Relaxed point defects in TlAgPbAs2S5 (P-1)

Each is one defect in a periodic cell, named by the atoms that it adds and removes. Nearby atoms may have rearranged, and its site needn't be the most stable one. Unless it was free, the lattice is the bulk crystal's, which may come from another functional.

N in place of one S atom (Ag6As12NPb6S29Tl6, charge -1), relaxed in r2SCAN+rVV10:
60
Lattice="-5.5226 3.2673 8.1304 -6.9217 4.2491 -8.2997 -11.0673 -7.3155 -0.1216" pbc="T T T"
As -11.175 1.301 -7.252
S -16.94 -3.364 -6.243
Tl -14.325 0.248 -5.946
As -17.31 -1.203 -5.794
S -9.784 2.141 -5.705
S -11.541 -1.295 -4.968
S -19.399 -1.247 -5.033
Ag -11.567 3.73 -5.022
Ag -14.792 -3.708 -4.938
S -14.329 -1.663 -3.526
Ag -11.043 0.676 -3.471
Tl -11.373 -3.743 -3.188
Tl -8.229 3.663 -3.093
S -12.854 2.233 -2.8
As -16.41 -1.714 -2.712
S -4.995 2.166 -2.682
As -8.537 -1.833 -2.602
S -16.726 0.467 -2.286
S -8.87 0.376 -2.225
As -14.651 -4.267 -1.276
As -11.44 3.106 -1.273
S -19.452 -1.59 -0.911
Pb -13.819 0.101 -0.945
S -11.601 -1.668 -0.818
Pb -5.98 -0.007 -0.826
Pb -21.409 0.463 -0.833
S -3.729 -1.698 -0.744
S -15.832 -2.408 -0.569
S -7.936 -2.419 -0.463
S -12.572 4.978 -0.533
N -19.616 1.856 0.037
S -15.572 2.662 0.184
S -10.93 -4.787 0.328
S -7.715 2.603 0.308
Pb -17.79 0.408 0.478
S -11.932 1.833 0.526
Pb -9.685 0.059 0.611
S -4.074 1.791 0.647
Pb -1.858 0.054 0.717
As -12.102 -2.888 1.004
As -8.886 4.478 1.016
S -14.68 -0.194 1.915
S -6.838 -0.27 2.042
As -14.977 1.982 2.332
S -18.537 -1.979 2.414
S -10.678 -2.033 2.512
As -7.134 1.916 2.459
Tl -15.382 -3.463 2.913
Tl -12.092 3.88 2.856
Ag -12.5 -0.456 3.163
S -9.214 1.892 3.271
Ag -11.957 -3.489 4.725
S -11.986 1.512 4.686
S -4.15 1.429 4.787
Ag -8.682 3.878 4.766
Tl -9.077 -0.541 5.058
S -13.74 -1.869 5.341
As -6.212 1.422 5.63
S -6.515 3.615 6.038
As -12.278 -1.251 7.026

N in place of one S atom (Ag6As12NPb6S29Tl6, charge +1), loosely relaxed in r2SCAN+rVV10:
60
Lattice="-5.5226 3.2673 8.1304 -6.9217 4.2491 -8.2997 -11.0673 -7.3155 -0.1216" pbc="T T T"
As -11.131 1.402 -7.29
S -16.895 -3.434 -6.325
As -17.204 -1.263 -5.874
S -9.742 2.284 -5.743
Tl -14.423 0.73 -5.353
S -11.357 -1.216 -5.2
Ag -14.742 -3.707 -5.054
S -19.306 -1.278 -5.11
Ag -10.483 0.78 -3.838
S -14.243 -1.717 -3.594
Tl -11.346 -3.657 -3.285
Tl -8.104 3.637 -3.18
As -16.354 -1.745 -2.82
S -4.975 2.162 -2.683
As -8.539 -1.812 -2.56
S -16.682 0.417 -2.374
S -8.828 0.385 -2.079
As -14.603 -4.315 -1.306
As -12.68 2.954 -1.26
N -14.506 2.711 -1.169
Pb -21.512 0.159 -1.051
S -19.376 -1.635 -0.976
Pb -13.835 -0.238 -0.915
S -11.499 -1.728 -0.823
Pb -5.909 0.001 -0.846
S -15.79 -2.418 -0.632
S -12.489 5.134 -0.535
S -7.904 -2.485 -0.438
S -15.51 2.603 0.073
S -10.808 -4.807 0.274
S -7.674 2.588 0.294
Pb -17.555 0.058 0.502
S -19.709 1.887 0.465
Pb -1.745 0.115 0.634
S -4.044 1.772 0.63
S -11.999 1.902 0.566
Pb -9.762 0.148 0.666
As -12.034 -2.987 0.975
As -8.859 4.453 0.962
S -14.599 -0.28 1.903
S -6.869 -0.251 2.063
As -14.74 1.922 2.275
S -18.489 -1.997 2.358
S -10.653 -2.091 2.497
As -7.16 1.95 2.464
Tl -15.33 -3.489 2.856
Tl -11.991 3.933 2.852
Ag -4.618 -0.35 3.072
S -9.256 1.981 3.237
Ag -12.458 -0.555 3.274
Ag -11.96 -3.557 4.705
S -12.012 1.515 4.689
Ag -8.662 3.917 4.743
S -4.112 1.429 4.766
Tl -9.144 -0.548 4.982
S -13.686 -1.924 5.424
As -6.19 1.474 5.572
S -6.463 3.675 5.92
As -12.272 -1.094 6.972
S -9.168 1.559 7.327

N in place of one S atom (Ag6As12NPb6S29Tl6, charge +3), loosely relaxed in r2SCAN+rVV10:
60
Lattice="-5.5226 3.2673 8.1304 -6.9217 4.2491 -8.2997 -11.0673 -7.3155 -0.1216" pbc="T T T"
S -14.245 -1.353 -7.629
As -10.973 1.33 -7.33
S -16.936 -3.366 -6.262
As -17.312 -1.186 -5.85
S -9.699 2.268 -5.716
Tl -14.514 0.751 -5.289
Ag -14.718 -3.518 -5.119
S -11.465 -1.123 -5.059
S -19.432 -1.291 -5.039
Ag -11.782 3.312 -4.802
S -14.243 -1.642 -3.531
Tl -11.33 -3.657 -3.3
Ag -10.971 0.594 -3.323
Tl -7.989 3.601 -3.088
As -16.323 -1.744 -2.729
S -4.93 2.207 -2.655
S -12.697 2.268 -2.692
As -8.5 -1.797 -2.573
S -16.712 0.425 -2.297
S -8.75 0.409 -2.134
As -14.558 -4.287 -1.233
As -11.298 3.058 -1.136
Pb -5.983 0.127 -0.993
S -19.427 -1.64 -0.873
S -11.541 -1.647 -0.882
Pb -13.79 0.026 -0.887
Pb -21.559 0.229 -0.898
S -15.709 -2.374 -0.574
S -12.436 5.051 -0.489
S -7.943 -2.47 -0.43
S -15.349 2.764 0.15
S -10.902 -4.803 0.265
S -7.378 2.69 0.507
Pb -17.529 0.163 0.559
S -11.868 1.812 0.619
Pb -9.731 -0.013 0.679
S -4.094 1.773 0.651
As -12.125 -2.934 0.869
Pb -1.841 0.18 1.001
As -8.804 4.442 1.084
S -6.723 -0.319 1.957
S -14.67 -0.127 1.952
As -14.88 2.067 2.339
S -10.787 -2.111 2.475
S -18.516 -1.917 2.476
As -7.195 1.708 2.545
Tl -15.111 -3.4 2.708
Tl -12.101 3.938 2.866
Ag -12.545 -0.522 3.244
S -9.203 1.822 3.349
N -5.899 2.275 3.71
S -11.951 1.497 4.71
Ag -8.709 3.965 4.67
Ag -11.974 -3.546 4.799
Tl -9.598 -0.761 5.021
S -6.427 2.945 5.141
S -13.726 -1.903 5.444
As -7.014 0.925 6.159
As -12.321 -1.071 7.001
S -8.943 1.645 7.23

N in place of one S atom (Ag6As12NPb6S29Tl6, atomic moments summing to 0.7 μB), loosely relaxed in r2SCAN+rVV10:
60
Lattice="-5.5226 3.2673 8.1304 -6.9217 4.2491 -8.2997 -11.0673 -7.3155 -0.1216" pbc="T T T"
As -11.166 1.316 -7.256
S -16.901 -3.356 -6.301
Tl -14.317 0.234 -5.919
As -17.31 -1.206 -5.798
S -9.781 2.151 -5.7
S -19.4 -1.278 -5.045
S -11.546 -1.298 -4.979
Ag -11.586 3.729 -5.034
Ag -14.809 -3.723 -4.926
S -14.309 -1.669 -3.533
Ag -11.053 0.671 -3.486
Tl -11.39 -3.729 -3.187
Tl -8.27 3.65 -3.069
S -12.84 2.246 -2.799
As -16.399 -1.72 -2.736
S -4.98 2.154 -2.702
As -8.542 -1.824 -2.61
S -16.714 0.462 -2.289
S -8.894 0.366 -2.198
As -14.649 -4.269 -1.288
As -11.436 3.105 -1.259
Pb -13.808 0.097 -0.957
S -19.453 -1.575 -0.887
Pb -21.413 0.425 -0.858
S -11.586 -1.671 -0.816
S -3.724 -1.69 -0.751
Pb -5.967 -0.004 -0.846
S -15.836 -2.414 -0.593
S -7.921 -2.468 -0.474
S -12.573 4.977 -0.533
N -19.636 1.834 0.024
S -15.565 2.678 0.175
S -10.898 -4.764 0.338
S -7.715 2.616 0.305
Pb -17.766 0.397 0.464
S -11.945 1.835 0.535
Pb -9.714 0.083 0.636
S -4.088 1.8 0.641
Pb -1.869 0.075 0.735
As -12.1 -2.886 1.004
As -8.883 4.472 1.034
S -14.69 -0.197 1.896
S -6.843 -0.275 2.021
As -14.984 1.976 2.316
S -18.525 -1.963 2.41
S -10.69 -2.023 2.524
As -7.129 1.911 2.451
Tl -15.375 -3.487 2.892
Tl -12.123 3.909 2.856
Ag -12.532 -0.462 3.192
S -9.211 1.898 3.263
Ag -11.909 -3.495 4.67
S -11.991 1.52 4.684
Ag -8.629 3.899 4.735
S -4.14 1.418 4.789
Tl -9.041 -0.538 5.045
S -13.703 -1.891 5.307
As -6.203 1.428 5.634
S -6.494 3.616 6.051
As -12.328 -1.255 7.019

N in place of one S atom (Ag6As12NPb6S29Tl6, charge +2, atomic moments summing to 0.7 μB), loosely relaxed in r2SCAN+rVV10:
60
Lattice="-5.5226 3.2673 8.1304 -6.9217 4.2491 -8.2997 -11.0673 -7.3155 -0.1216" pbc="T T T"
S -15.399 -2.227 -7.177
As -11.147 1.307 -7.203
As -16.891 -0.58 -6.317
S -9.766 2.196 -5.655
Tl -13.972 0.791 -5.465
S -18.416 -1.67 -5.144
Ag -11.706 3.633 -5.121
S -11.6 -1.27 -4.867
Ag -14.296 -3.682 -4.503
S -14.609 -1.508 -3.574
Ag -11.034 0.612 -3.271
Tl -11.311 -3.75 -3.134
Tl -8.097 3.354 -2.941
S -12.827 2.259 -2.797
As -16.604 -1.735 -2.566
S -5.042 2.237 -2.593
As -8.584 -1.97 -2.505
S -16.877 0.452 -2.156
S -8.84 0.241 -2.123
Pb -21.733 -0.12 -1.497
As -14.667 -4.247 -1.162
As -11.45 3.115 -1.231
S -19.427 -1.586 -0.95
Pb -13.969 0.16 -1.007
S -11.699 -1.543 -0.938
Pb -5.929 -0.004 -0.77
S -12.656 5.007 -0.581
S -15.745 -2.366 -0.43
S -8.084 -2.71 -0.344
S -11.157 -4.706 0.052
S -7.869 2.617 0.306
S -15.55 2.666 0.29
N -19.584 1.866 0.443
Pb -9.841 0.106 0.648
Pb -17.642 0.27 0.633
S -12.002 1.884 0.556
S -4.096 1.748 0.734
As -12.333 -2.818 0.788
Pb -1.848 0.077 0.779
As -9.007 4.512 0.952
S -14.79 -0.179 1.971
S -6.946 -0.236 2.005
S -18.605 -2.065 2.378
S -10.964 -2.083 2.426
As -15.03 1.999 2.446
As -7.261 1.946 2.458
Tl -15.629 -3.307 2.781
Tl -12.099 3.746 2.98
Ag -12.61 -0.413 3.146
S -9.327 1.878 3.302
Ag -11.951 -3.699 4.405
S -4.264 1.382 4.656
Ag -8.836 3.893 4.75
S -12.027 1.333 4.821
Tl -9.28 -0.588 5.092
S -13.641 -2.207 5.541
As -6.362 1.361 5.559
S -6.63 3.555 5.971
As -12.375 -1.32 7.223
S -9.228 1.536 7.409

Li in place of one As atom (Ag6As11LiPb6S30Tl6, charge -2), loosely relaxed in r2SCAN+rVV10:
60
Lattice="-5.5226 3.2673 8.1304 -6.9217 4.2491 -8.2997 -11.0673 -7.3155 -0.1216" pbc="T T T"
As -11.163 1.275 -7.219
S -16.969 -3.338 -6.238
As -17.299 -1.146 -5.862
S -9.732 2.146 -5.721
Tl -14.432 0.786 -5.289
S -19.392 -1.208 -5.079
Ag -14.76 -3.642 -5.044
S -11.564 -1.219 -4.956
Ag -11.581 3.539 -4.752
S -14.32 -1.69 -3.521
Ag -11.022 0.798 -3.377
Tl -11.306 -3.723 -3.285
Tl -7.951 3.627 -3.271
S -13.047 2.107 -2.918
As -16.394 -1.699 -2.725
As -8.533 -1.747 -2.652
S -5.005 2.156 -2.718
S -16.743 0.483 -2.318
S -8.831 0.437 -2.249
As -14.675 -4.263 -1.29
Li -11.85 3.101 -1.176
Pb -21.654 0.099 -1.035
S -11.525 -1.661 -0.911
S -19.448 -1.625 -0.935
Pb -13.636 0.273 -0.911
Pb -5.949 -0.003 -0.845
S -15.886 -2.424 -0.586
S -7.984 -2.457 -0.493
S -12.54 5.244 -0.48
S -15.516 2.659 0.224
S -10.896 -4.766 0.271
S -7.681 2.591 0.284
S -19.735 1.927 0.417
Pb -17.533 0.219 0.529
Pb -9.751 0.166 0.64
S -4.102 1.773 0.6
Pb -1.795 -0.062 0.667
S -11.889 1.699 0.674
As -12.09 -2.873 0.894
As -8.865 4.457 1
S -6.705 -0.278 2.024
S -14.806 -0.237 2.095
S -18.513 -1.964 2.387
As -7.057 1.893 2.421
As -14.995 1.954 2.418
S -10.719 -2.02 2.469
Tl -12.068 3.779 2.689
Tl -15.307 -3.565 2.834
Ag -12.5 -0.428 3.136
S -9.128 1.83 3.255
Ag -11.997 -3.507 4.742
S -11.964 1.52 4.702
Ag -8.747 3.875 4.666
S -4.182 1.427 4.83
Tl -8.903 -0.621 5.084
S -13.763 -1.904 5.39
As -6.26 1.428 5.7
S -6.58 3.662 5.944
As -12.337 -1.062 6.917
S -9.272 1.529 7.389

Li in place of one As atom (Ag6As11LiPb6S30Tl6), relaxed in r2SCAN+rVV10:
60
Lattice="-5.5226 3.2673 8.1304 -6.9217 4.2491 -8.2997 -11.0673 -7.3155 -0.1216" pbc="T T T"
S -14.263 -1.333 -7.61
As -11.169 1.227 -7.227
S -16.974 -3.355 -6.169
As -17.315 -1.147 -5.822
S -9.796 2.123 -5.667
Tl -14.266 0.733 -5.314
S -19.412 -1.203 -5.056
Ag -11.538 3.778 -5.124
Ag -14.769 -3.675 -4.977
S -11.538 -1.282 -4.903
Ag -10.915 0.883 -3.624
S -14.35 -1.654 -3.495
Tl -7.871 3.553 -3.406
S -11.194 5.579 -3.422
Tl -11.278 -3.815 -3.221
As -16.459 -1.672 -2.742
S -5.032 2.173 -2.703
As -8.515 -1.802 -2.65
S -16.776 0.495 -2.286
S -8.786 0.383 -2.211
S -12.422 2.104 -2.083
Li -10.874 3.983 -1.475
As -14.707 -4.265 -1.272
S -19.626 -1.74 -0.955
S -11.596 -1.71 -0.891
Pb -13.858 -0.081 -0.941
Pb -21.74 0.112 -0.945
Pb -5.957 0.01 -0.83
S -3.761 -1.758 -0.712
S -15.928 -2.397 -0.595
S -7.95 -2.458 -0.485
S -12.599 5.283 -0.412
S -11.727 1.972 -0.097
S -15.485 2.627 0.246
S -10.904 -4.801 0.291
S -7.673 2.611 0.324
Pb -9.763 0.101 0.44
Pb -17.562 0.219 0.586
S -4.144 1.795 0.63
Pb -1.824 0.015 0.662
As -12.113 -2.931 0.937
As -8.877 4.429 1.068
S -14.726 -0.251 2.039
S -6.831 -0.298 2.045
S -18.497 -1.94 2.399
As -14.98 1.938 2.417
S -10.709 -2.066 2.454
As -7.155 1.882 2.459
Tl -12.064 3.775 2.565
Tl -15.383 -3.571 2.921
S -9.272 1.88 3.2
Ag -12.519 -0.586 3.274
S -11.969 1.49 4.646
Ag -12.004 -3.462 4.698
Ag -8.786 3.884 4.651
Tl -9.229 -0.482 5.032
S -13.778 -1.917 5.46
As -6.364 1.359 5.77
S -6.656 3.615 5.954
As -12.348 -1.103 6.989

Li in place of one As atom (Ag6As11LiPb6S30Tl6, charge +2), loosely relaxed in r2SCAN+rVV10:
60
Lattice="-5.5226 3.2673 8.1304 -6.9217 4.2491 -8.2997 -11.0673 -7.3155 -0.1216" pbc="T T T"
S -14.237 -1.335 -7.661
As -11.098 1.351 -7.399
S -16.968 -3.309 -6.268
As -17.359 -1.128 -5.883
S -9.752 2.319 -5.82
Tl -14.473 0.7 -5.305
Ag -14.753 -3.517 -5.155
S -19.485 -1.275 -5.127
S -11.532 -1.135 -4.998
Ag -11.768 3.15 -4.695
S -14.271 -1.656 -3.531
Tl -11.258 -3.714 -3.296
Ag -11.167 0.642 -3.274
Tl -7.968 3.573 -3.195
As -16.344 -1.744 -2.735
As -8.519 -1.737 -2.654
S -4.896 2.183 -2.708
S -12.83 2.461 -2.579
S -16.754 0.424 -2.323
S -8.85 0.448 -2.189
As -14.553 -4.282 -1.276
Pb -5.878 0.008 -1.044
As -11.248 3.11 -1.048
S -19.357 -1.707 -0.87
S -11.569 -1.626 -0.926
Pb -21.577 0.041 -0.891
Pb -13.792 0.115 -0.873
S -15.723 -2.387 -0.583
S -7.938 -2.451 -0.515
S -12.14 4.989 -0.277
S -10.896 -4.781 0.21
S -15.436 2.749 0.192
Pb -17.539 0.211 0.542
Pb -9.762 -0.06 0.593
S -4.042 1.737 0.6
S -7.242 2.693 0.576
S -11.88 1.745 0.655
As -12.13 -2.943 0.818
Pb -1.837 0.051 0.759
As -8.735 4.408 1.11
S -6.687 -0.427 1.961
S -14.705 -0.086 1.967
S -10.818 -2.101 2.438
As -14.963 2.117 2.376
S -18.483 -1.871 2.482
As -7.206 1.582 2.503
Tl -15 -3.252 2.554
Tl -12.197 4.044 2.726
Ag -12.549 -0.51 3.244
S -9.137 1.861 3.386
S -5.641 1.989 4.202
S -11.969 1.552 4.636
Ag -8.62 3.947 4.674
Ag -12.061 -3.639 4.822
Tl -9.553 -0.74 5.062
S -13.758 -1.928 5.397
S -6.294 3.43 5.522
Li -6.823 1.005 6.303
As -12.36 -1.096 6.94
S -9.098 1.516 7.172

Li in place of one As atom (Ag6As11LiPb6S30Tl6, charge -1, atomic moments summing to 0.6 μB), loosely relaxed in r2SCAN+rVV10:
60
Lattice="-5.5226 3.2673 8.1304 -6.9217 4.2491 -8.2997 -11.0673 -7.3155 -0.1216" pbc="T T T"
As -11.19 1.171 -7.288
S -16.951 -3.36 -6.183
As -17.304 -1.162 -5.818
S -9.807 2.088 -5.702
Tl -14.387 0.808 -5.482
Ag -11.513 3.76 -5.104
Ag -14.724 -3.654 -4.959
S -19.398 -1.203 -5.043
S -11.515 -1.282 -4.895
Ag -10.981 0.971 -3.654
S -14.348 -1.624 -3.503
Tl -7.845 3.473 -3.454
Tl -11.375 -3.84 -3.212
As -8.581 -1.724 -2.869
As -16.442 -1.677 -2.737
S -5.029 2.179 -2.706
S -8.848 0.415 -2.263
S -16.798 0.476 -2.283
S -12.397 2.178 -2.039
Li -10.823 4.08 -1.556
As -14.712 -4.267 -1.264
S -19.766 -1.917 -1.056
Pb -21.708 0.104 -0.961
S -11.618 -1.732 -0.89
Pb -6.04 -0.082 -0.854
Pb -13.852 -0.021 -0.891
S -3.785 -1.698 -0.719
S -15.924 -2.4 -0.583
S -12.605 5.288 -0.425
S -7.835 -2.481 -0.307
S -11.756 1.904 -0.051
S -15.571 2.662 0.097
S -10.892 -4.801 0.293
S -7.688 2.575 0.337
Pb -9.721 0.028 0.41
S -19.753 1.849 0.517
S -4.151 1.804 0.641
Pb -1.858 0.011 0.676
Pb -17.388 0.414 0.661
As -12.096 -2.946 0.953
As -8.9 4.388 1.051
S -14.633 -0.259 2.113
S -6.819 -0.297 2.059
S -18.504 -1.929 2.327
S -10.665 -2.076 2.445
As -7.16 1.875 2.481
Tl -12.019 3.782 2.481
As -14.871 1.881 2.706
Tl -15.357 -3.528 2.855
S -9.265 1.838 3.227
Ag -12.438 -0.651 3.404
S -11.967 1.529 4.648
Ag -8.795 3.902 4.596
Ag -12.052 -3.47 4.738
S -4.32 1.38 4.831
Tl -9.221 -0.54 5.195
S -13.786 -1.868 5.488
As -6.394 1.377 5.766
S -6.691 3.626 5.972
As -12.342 -1.058 7.047

Li in place of one As atom (Ag6As11LiPb6S30Tl6, charge +1, atomic moments summing to 0.7 μB), loosely relaxed in r2SCAN+rVV10:
60
Lattice="-5.5226 3.2673 8.1304 -6.9217 4.2491 -8.2997 -11.0673 -7.3155 -0.1216" pbc="T T T"
S -14.245 -1.325 -7.665
As -11.088 1.313 -7.338
S -16.938 -3.32 -6.249
As -17.359 -1.15 -5.838
S -9.74 2.272 -5.763
Tl -14.438 0.738 -5.33
Ag -14.675 -3.65 -5.137
S -19.472 -1.305 -5.073
S -11.522 -1.149 -5.009
Ag -11.834 3.141 -4.753
S -14.27 -1.695 -3.584
Tl -11.337 -3.684 -3.298
Ag -11.156 0.654 -3.304
Tl -7.898 3.513 -3.096
As -16.341 -1.745 -2.775
As -8.509 -1.772 -2.686
S -4.858 2.186 -2.729
S -12.821 2.436 -2.585
S -16.702 0.432 -2.36
S -8.852 0.401 -2.223
As -14.556 -4.268 -1.276
S -19.435 -1.594 -0.977
Pb -5.89 0.03 -0.974
As -11.281 3.148 -1.037
S -11.547 -1.643 -0.896
Pb -21.667 0.102 -0.902
Pb -13.746 0.085 -0.869
S -15.77 -2.406 -0.613
S -7.954 -2.458 -0.531
S -12.221 4.999 -0.244
S -7.695 2.542 0.2
S -15.417 2.732 0.18
S -10.907 -4.789 0.259
Pb -17.574 0.158 0.483
S -4.081 1.773 0.605
Pb -9.643 0.071 0.665
S -11.865 1.757 0.657
Pb -1.86 0.06 0.825
As -12.103 -2.913 0.866
As -8.828 4.405 0.932
S -6.649 -0.303 1.924
S -14.706 -0.133 1.946
S -18.454 -2.029 2.328
As -6.977 1.841 2.405
As -14.952 2.073 2.361
S -10.766 -2.08 2.467
Tl -15.034 -3.338 2.668
Tl -12.168 4.042 2.75
Ag -12.543 -0.514 3.225
S -8.99 1.817 3.323
S -11.949 1.534 4.625
Ag -8.636 3.9 4.633
S -5.482 2.038 4.658
Ag -12.04 -3.626 4.824
Tl -9.547 -0.636 5.016
S -13.759 -1.944 5.407
S -6.346 3.565 5.691
Li -6.9 0.979 6.328
As -12.348 -1.09 6.938
S -9.134 1.531 7.249

Li in place of one As atom (Ag6As11LiPb6S30Tl6, charge +4), relaxed in r2SCAN+rVV10:
60
Lattice="-5.5226 3.2673 8.1304 -6.9217 4.2491 -8.2997 -11.0673 -7.3155 -0.1216" pbc="T T T"
S -14.237 -1.331 -7.552
As -11.321 1.18 -7.205
S -16.997 -3.426 -6.209
As -17.372 -1.238 -5.77
S -10.042 2.022 -5.527
Tl -14.588 0.867 -5.343
Ag -14.787 -3.743 -4.92
S -11.313 -1.532 -4.931
S -19.43 -1.297 -4.904
S -14.283 -1.676 -3.567
Ag -11.084 0.604 -3.58
Tl -7.694 3.221 -3.513
Tl -11.363 -3.912 -2.982
As -16.418 -1.703 -2.853
S -4.798 2.129 -2.735
As -8.627 -1.835 -2.523
S -16.679 0.438 -2.288
S -12.792 1.906 -2.348
S -8.936 0.335 -2.081
Li -10.089 4.592 -2.113
As -14.623 -4.271 -1.219
Pb -13.943 -0.304 -1.083
S -19.493 -1.571 -0.991
S -11.595 2.916 -1.03
Pb -21.598 0.366 -0.864
Pb -6.021 -0.001 -0.844
S -15.969 -2.455 -0.703
S -11.628 -1.686 -0.746
S -3.789 -1.719 -0.585
S -12.5 4.677 -0.474
S -7.984 -2.456 -0.384
S -15.551 2.67 0.18
S -7.852 2.654 0.243
S -11.069 -4.842 0.368
Pb -17.518 0.245 0.681
S -4.178 1.844 0.686
Pb -9.752 0.091 0.768
Pb -2.031 0.071 0.936
As -8.885 4.566 0.998
As -12.171 -2.935 1.072
S -14.348 -0.097 1.666
S -7.036 -0.21 1.913
As -14.827 2.049 2.261
S -18.472 -1.94 2.374
As -7.223 2.006 2.355
S -10.693 -2.093 2.537
Tl -15.365 -3.327 2.81
Tl -11.805 3.689 2.869
Ag -4.816 -0.504 3.085
Ag -12.48 -0.528 3.303
S -9.289 1.93 3.273
S -4.469 1.427 4.601
Ag -11.992 -3.564 4.839
S -12.052 1.457 4.768
Ag -8.609 3.674 4.924
Tl -9.282 -0.474 5.195
S -13.7 -1.905 5.499
As -6.382 1.305 5.721
S -6.568 3.448 6.304
As -12.32 -1.047 7.073

Li in place of one As atom (Ag6As11LiPb6S30Tl6, charge +3, atomic moments summing to 0.7 μB), loosely relaxed in r2SCAN+rVV10:
60
Lattice="-5.5226 3.2673 8.1304 -6.9217 4.2491 -8.2997 -11.0673 -7.3155 -0.1216" pbc="T T T"
S -14.264 -1.34 -7.561
As -11.244 1.146 -7.176
S -17.024 -3.438 -6.193
As -17.391 -1.247 -5.753
S -9.969 2.048 -5.532
Tl -14.551 0.781 -5.303
Ag -11.734 3.69 -5.138
Ag -14.797 -3.714 -4.978
S -11.459 -1.444 -4.919
S -19.46 -1.304 -4.915
S -14.343 -1.689 -3.532
Ag -11.028 0.649 -3.519
Tl -7.68 3.244 -3.458
Tl -11.419 -3.824 -3.037
As -16.454 -1.721 -2.77
S -4.864 2.123 -2.723
As -8.569 -1.829 -2.589
S -12.759 2.068 -2.452
S -16.737 0.44 -2.279
Li -10.065 4.655 -2.187
S -8.873 0.336 -2.122
As -14.648 -4.288 -1.225
S -11.563 2.999 -1.076
S -19.507 -1.571 -0.968
Pb -13.956 -0.199 -1.029
Pb -5.962 -0.035 -0.852
Pb -21.649 0.353 -0.86
S -11.625 -1.678 -0.758
S -15.92 -2.447 -0.617
S -3.745 -1.775 -0.592
S -12.459 4.774 -0.503
S -8.008 -2.471 -0.434
S -7.829 2.635 0.209
S -15.444 2.639 0.276
S -11.061 -4.849 0.381
Pb -9.704 0.033 0.737
Pb -17.533 0.232 0.676
S -4.177 1.811 0.684
Pb -2.017 0.055 0.919
As -8.905 4.52 0.988
As -12.15 -2.917 1.058
S -14.474 -0.179 1.843
S -7.002 -0.247 1.914
As -7.197 1.975 2.323
S -18.514 -1.969 2.381
As -14.893 1.963 2.411
S -10.658 -2.094 2.529
Tl -15.394 -3.3 2.774
Tl -11.841 3.652 2.877
S -9.261 1.901 3.241
Ag -12.464 -0.567 3.299
S -4.493 1.466 4.567
Ag -12.021 -3.553 4.809
S -11.973 1.422 4.774
Ag -8.626 3.743 4.815
Tl -9.221 -0.512 5.176
S -13.738 -1.923 5.5
As -6.394 1.353 5.71
S -6.606 3.5 6.257
As -12.339 -1.074 7.054

Ni in place of one As atom (Ag6As11NiPb6S30Tl6, charge -1, atomic moments summing to 1.7 μB), loosely relaxed in r2SCAN+rVV10:
60
Lattice="-5.5226 3.2673 8.1304 -6.9217 4.2491 -8.2997 -11.0673 -7.3155 -0.1216" pbc="T T T"
As -11.192 1.309 -7.232
S -16.918 -3.403 -6.345
As -17.233 -1.224 -5.913
S -9.765 2.178 -5.735
Tl -14.425 0.705 -5.365
S -19.316 -1.267 -5.102
Ag -14.767 -3.67 -5.035
S -11.532 -1.136 -4.876
Ag -11.622 3.524 -4.677
S -14.335 -1.699 -3.533
Tl -11.385 -3.661 -3.237
Ag -11.036 0.847 -3.213
Tl -8.344 3.711 -3.119
S -13.081 2.14 -2.888
As -8.528 -1.768 -2.653
As -16.406 -1.746 -2.692
S -4.993 2.173 -2.7
S -16.732 0.442 -2.268
S -8.803 0.422 -2.232
As -14.629 -4.296 -1.297
Ni -11.923 3.004 -1.28
Pb -21.61 0.098 -1.084
S -11.561 -1.656 -0.86
S -19.397 -1.612 -0.893
Pb -5.927 0.015 -0.838
Pb -13.746 0.122 -0.83
S -15.792 -2.421 -0.552
S -12.463 5.04 -0.64
S -7.974 -2.47 -0.505
S -15.564 2.678 0.241
S -10.883 -4.77 0.25
S -7.65 2.588 0.302
S -19.754 1.914 0.406
Pb -17.551 0.203 0.56
Pb -9.74 0.204 0.625
S -4.036 1.747 0.613
S -11.917 1.83 0.572
Pb -1.805 -0.049 0.668
As -12.064 -2.905 0.944
As -8.847 4.441 1.028
S -6.732 -0.285 2.025
S -14.749 -0.144 2.051
S -18.501 -1.994 2.422
As -14.991 2.06 2.413
S -10.685 -2.016 2.486
As -7.061 1.885 2.45
Tl -15.293 -3.457 2.739
Tl -12.105 3.872 2.771
Ag -12.503 -0.472 3.179
S -9.158 1.862 3.243
Ag -11.95 -3.543 4.703
S -11.966 1.523 4.68
S -4.117 1.514 4.697
Ag -8.725 3.868 4.725
Tl -9.057 -0.57 5.044
S -13.719 -1.93 5.376
As -6.191 1.46 5.569
S -6.531 3.652 5.969
As -12.32 -1.069 6.914
S -9.249 1.527 7.365
